Relaxed structures from a DFT study of these cases:
- an inhibitor layer of 3-hexyne (bound by hexyne + H* → C6H11*) on wurtzite CoO(0001) with 5.7 bridging OH per nm² (a model of cobalt's native oxide)
- a full inhibitor layer of 3-hexyne (bound by hexyne + H* → C6H11*) on wurtzite CoO(0001) with 5.7 bridging OH per nm² (a model of cobalt's native oxide)

They can include metastable forms and reference structures, such as a clean host or a free molecule. Learned potentials proposed many of the starting structures, and made any amorphous part.

A slab (Co48H16O56), relaxed in r2SCAN+rVV10 with the first 40 atoms held:
120
Lattice="12.7368 0 0 -6.3684 11.0304 0 0 0 27.5" pbc="T T F"
H 1.754 0.906 6
H 8.122 0.905 6.001
H 0.161 3.662 6
H 6.529 3.664 6.001
H -1.429 6.42 6.001
H 4.937 6.42 6
H -3.023 9.176 6.001
H 3.343 9.177 6.001
O 1.616 0.841 6.953
O 7.983 0.842 6.953
O 4.662 0.851 7.036
O 11.029 0.853 7.035
O 0.023 3.599 6.952
O 3.07 3.609 7.035
O 6.391 3.6 6.953
O 9.437 3.61 7.036
O -1.568 6.356 6.953
O 1.477 6.366 7.035
O 4.799 6.357 6.953
O 7.845 6.368 7.035
O -3.161 9.113 6.953
O -0.115 9.124 7.035
O 3.206 9.114 6.953
O 6.253 9.125 7.036
Co -0.131 1.685 7.573
Co 6.237 1.686 7.574
Co -1.722 4.443 7.574
Co 4.645 4.444 7.574
Co -3.314 7.199 7.574
Co 3.053 7.201 7.574
Co -4.906 9.958 7.574
Co 1.461 9.959 7.574
Co 3.227 1.888 7.74
Co 9.595 1.89 7.74
Co 1.635 4.645 7.739
Co 8.002 4.647 7.74
Co 0.044 7.403 7.741
Co 6.411 7.405 7.739
Co -1.549 10.16 7.74
Co 4.818 10.162 7.739
O -0.094 1.917 9.519
O 6.333 1.868 9.548
O 4.749 4.525 9.524
O -1.65 4.681 9.49
O 3.16 7.279 9.515
O -3.257 7.405 9.52
O 1.564 10.053 9.511
O -4.865 10.159 9.515
O 3.22 1.766 9.7
O 9.522 1.839 9.67
O 1.596 4.536 9.701
O 7.918 4.671 9.7
O 0.047 7.313 9.704
O 6.341 7.425 9.696
O -1.532 10.097 9.704
O 4.762 10.163 9.695
Co 7.905 0.868 10.132
Co 1.486 0.974 10.144
Co 4.759 6.385 10.14
Co 3.164 9.133 10.127
Co -3.251 9.259 10.128
Co -0.121 3.744 10.237
Co 9.552 3.725 10.238
Co -1.663 6.496 10.194
Co 3.181 3.61 10.326
Co 6.348 3.68 10.272
Co 4.829 0.9 10.403
Co 11.13 0.982 10.37
Co 1.627 6.376 10.383
Co 7.937 6.526 10.383
Co 0.045 9.151 10.389
Co 6.347 9.266 10.394
O 7.928 0.661 12.038
O 3.241 8.922 12.027
O -3.321 9.383 12.041
O 1.392 1.063 12.061
O 9.558 3.633 12.15
O -0.258 3.903 12.142
O 4.909 6.14 12.053
O -1.742 6.543 12.106
O 6.523 3.683 12.29
O 4.925 0.856 12.41
O 11.11 1.007 12.358
O 3.149 3.48 12.37
O 1.744 6.281 12.365
O 7.891 6.635 12.368
O 0.102 9.052 12.376
O 6.304 9.315 12.391
Co 4.78 4.322 12.49
Co 9.385 1.822 12.795
Co -0.075 2.086 12.845
Co -0.001 7.135 12.85
Co 3.396 7.179 12.831
Co -3.191 7.602 12.849
Co 1.763 9.945 12.838
Co -4.827 10.31 12.839
Co 3.132 1.584 12.868
Co 6.587 1.795 12.891
Co 8.094 4.727 12.869
Co 6.206 7.418 12.912
Co -1.592 9.953 12.873
Co 4.585 10.146 12.867
Co 1.452 4.434 12.962
Co -1.804 4.795 13.075
O 2.53 0.297 14.239
O 8.034 2.012 14.243
O 4.743 7.508 14.228
O -2.216 8.648 14.241
O 3.141 10.265 14.229
O 0.92 3.048 14.266
O 9.352 4.987 14.335
O -0.51 5.958 14.306
H 1.527 2.524 14.8
H 8.117 2.795 14.801
H -1.599 8.147 14.788
H 4.6 8.244 14.833
H -3.258 10.832 14.828
H 3.008 11.027 14.806
H 0.078 5.564 14.956
H 9.325 5.702 14.978

A slab (C18Co48H46O56), relaxed in r2SCAN+rVV10 with the first 40 atoms held:
168
Lattice="12.7368 0 0 -6.3684 11.0304 0 0 0 27.5" pbc="T T F"
H 1.754 0.906 6
H 8.122 0.905 6.001
H 0.161 3.662 6
H 6.529 3.664 6.001
H -1.429 6.42 6.001
H 4.937 6.42 6
H -3.023 9.176 6.001
H 3.343 9.177 6.001
O 1.616 0.841 6.953
O 7.983 0.842 6.953
O 4.662 0.851 7.036
O 11.029 0.853 7.035
O 0.023 3.599 6.952
O 3.07 3.609 7.035
O 6.391 3.6 6.953
O 9.437 3.61 7.036
O -1.568 6.356 6.953
O 1.477 6.366 7.035
O 4.799 6.357 6.953
O 7.845 6.368 7.035
O -3.161 9.113 6.953
O -0.115 9.124 7.035
O 3.206 9.114 6.953
O 6.253 9.125 7.036
Co -0.131 1.685 7.573
Co 6.237 1.686 7.574
Co -1.722 4.443 7.574
Co 4.645 4.444 7.574
Co -3.314 7.199 7.574
Co 3.053 7.201 7.574
Co -4.906 9.958 7.574
Co 1.461 9.959 7.574
Co 3.227 1.888 7.74
Co 9.595 1.89 7.74
Co 1.635 4.645 7.739
Co 8.002 4.647 7.74
Co 0.044 7.403 7.741
Co 6.411 7.405 7.739
Co -1.549 10.16 7.74
Co 4.818 10.162 7.739
O -0.058 1.844 9.515
O 6.334 1.82 9.532
O 4.748 4.539 9.516
O -1.64 4.6 9.513
O 3.149 7.341 9.526
O -3.245 7.351 9.52
O -4.812 10.124 9.506
O 1.556 10.061 9.513
O 3.225 1.84 9.697
O 9.536 1.88 9.696
O 1.627 4.617 9.695
O 7.954 4.634 9.712
O 0.034 7.349 9.697
O 6.368 7.391 9.694
O -1.557 10.13 9.698
O 4.773 10.161 9.705
Co 1.557 0.943 10.125
Co 7.921 0.871 10.14
Co -0.028 3.696 10.13
Co -1.63 6.448 10.132
Co 4.741 6.389 10.109
Co -3.211 9.206 10.124
Co 6.335 3.649 10.204
Co 3.148 9.176 10.183
Co 6.374 9.244 10.34
Co 4.798 0.93 10.424
Co 11.128 0.981 10.377
Co 3.195 3.679 10.397
Co 9.552 3.723 10.37
Co 1.615 6.447 10.42
Co 7.948 6.48 10.389
Co 0.014 9.189 10.394
O 7.992 0.667 12.046
O 1.53 0.876 12.041
O -0.039 3.633 12.048
O 4.817 6.209 12.016
O -3.235 9.149 12.044
O 6.391 3.558 12.149
O -1.662 6.391 12.052
O 3.213 9.101 12.119
O -0.016 9.148 12.349
O 6.364 9.263 12.324
O 4.808 0.912 12.405
O 11.069 1.033 12.376
O 3.16 3.646 12.354
O 9.545 3.738 12.362
O 1.637 6.437 12.394
O 7.889 6.515 12.395
Co 6.517 1.723 12.831
Co 0.043 1.867 12.774
Co -1.529 4.624 12.764
Co 3.345 7.265 12.792
Co -3.151 7.383 12.773
Co 6.191 7.38 12.843
Co -4.723 10.14 12.753
Co 4.688 10.159 12.836
Co 9.355 1.85 12.881
Co 4.842 4.492 12.854
Co 7.86 4.614 12.894
Co 1.657 9.978 12.895
Co 3.058 1.776 13.021
Co 1.478 4.527 13.04
Co -0.118 7.278 13.027
Co -1.701 10.034 13.009
O 1.409 2.617 14.108
O -0.172 5.405 14.091
O -1.79 8.165 14.089
O -3.441 10.953 14.114
O 7.9 2.008 14.209
O 4.746 7.595 14.162
H 4.702 8.433 14.649
H 2.45 8.573 14.615
H 7.819 2.834 14.713
H 5.257 3.303 14.808
O 7.479 4.655 14.843
O 4.331 10.318 14.773
H 2.985 4.411 14.974
C 5.119 4.376 14.999
H -0.294 5.357 15.042
H -1.883 8.158 15.046
C 2.09 9.547 14.973
H 1.349 2.495 15.059
H -0.065 9.593 15.245
C 6.323 5.038 15.295
C 3.147 10.416 15.29
H -4.147 8.863 15.409
H -5.92 10.677 15.352
C -3.18 10.739 15.428
H 4.787 1.049 15.479
C 3.796 4.771 15.623
H 3.714 5.861 15.619
H 6.894 7.044 15.672
H 0.787 7.266 15.738
C 0.846 9.431 15.834
C 4.186 0.35 16.062
H 10.054 1.281 16.05
C -4.091 9.738 16.074
C 6.404 6.229 16.216
C 9.385 0.464 16.333
C -5.5 10.293 16.285
H 8.375 0.864 16.351
H 5.416 6.582 16.504
C 0.761 8.057 16.496
H 6.556 9.519 16.645
H 0.836 10.206 16.601
H 0.878 0.079 17.011
H 3.51 3.126 17.007
C 3.535 4.218 17.023
H -3.672 9.396 17.023
H -0.16 7.94 17.075
H 8.24 5.555 17.15
H 1.609 7.89 17.166
H 6.498 1.141 17.298
H 2.575 4.572 17.411
C 7.241 5.875 17.448
C 4.582 0.147 17.501
H -1.388 10.164 17.647
H 4.315 4.527 17.723
H 4.437 10.549 17.678
C 3.418 10.94 17.703
C 5.632 1.153 17.963
H 5.238 2.169 17.953
H 6.782 5.063 18.017
H 2.753 10.131 18.012
H 7.332 6.74 18.108
H 3.707 0.216 18.158
H 9.74 0.692 18.463
H 5.977 0.932 18.974
